Relaxed crystal structures

Dy3O4I (Cmcm), relaxed in PBE:
{"group": "Cmcm", "cell": {"a": 4.141, "b": 11.948, "c": 11.72}, "sites": [["Dy", "4c", 0, 0.388, 0.25], ["Dy", "8f", 0, 0.6938, 0.1055], ["O", "4c", 0, 0.5733, 0.25], ["O", "4c", 0, 0.8164, 0.25], ["O", "8f", 0, 0.2735, 0.0914], ["I", "4a", 0, 0, 0]]}

Sm3O4I (Cmcm), relaxed in PBE:
{"group": "Cmcm", "cell": {"a": 4.235, "b": 12.286, "c": 12.066}, "sites": [["Sm", "4c", 0, 0.3874, 0.25], ["Sm", "8f", 0, 0.6919, 0.1051], ["O", "4c", 0, 0.5722, 0.25], ["O", "4c", 0, 0.8138, 0.25], ["O", "8f", 0, 0.2733, 0.0914], ["I", "4a", 0, 0, 0]]}

Sm2LuO4I (Cmcm), relaxed in PBE:
{"group": "Cmcm", "cell": {"a": 4.208, "b": 11.831, "c": 12.033}, "sites": [["Lu", "4c", 0, 0.3805, 0.25], ["Sm", "8f", 0, 0.6889, 0.105], ["O", "4c", 0, 0.5627, 0.25], ["O", "4c", 0, 0.8167, 0.25], ["O", "8f", 0, 0.2751, 0.0946], ["I", "4a", 0, 0, 0]]}

SmDy2O4I (Cmcm), relaxed in PBE:
{"group": "Cmcm", "cell": {"a": 4.163, "b": 12.208, "c": 11.746}, "sites": [["Sm", "4c", 0, 0.3927, 0.25], ["Dy", "8f", 0, 0.6963, 0.1057], ["O", "4c", 0, 0.5793, 0.25], ["O", "4c", 0, 0.8156, 0.25], ["O", "8f", 0, 0.2728, 0.0897], ["I", "4a", 0, 0, 0]]}

Dy2YO4I (Cmcm), relaxed in PBE:
{"group": "Cmcm", "cell": {"a": 4.14, "b": 11.937, "c": 11.727}, "sites": [["Y", "4c", 0, 0.3884, 0.25], ["Dy", "8f", 0, 0.694, 0.1055], ["O", "4c", 0, 0.5731, 0.25], ["O", "4c", 0, 0.8168, 0.25], ["O", "8f", 0, 0.2734, 0.0913], ["I", "4a", 0, 0, 0]]}
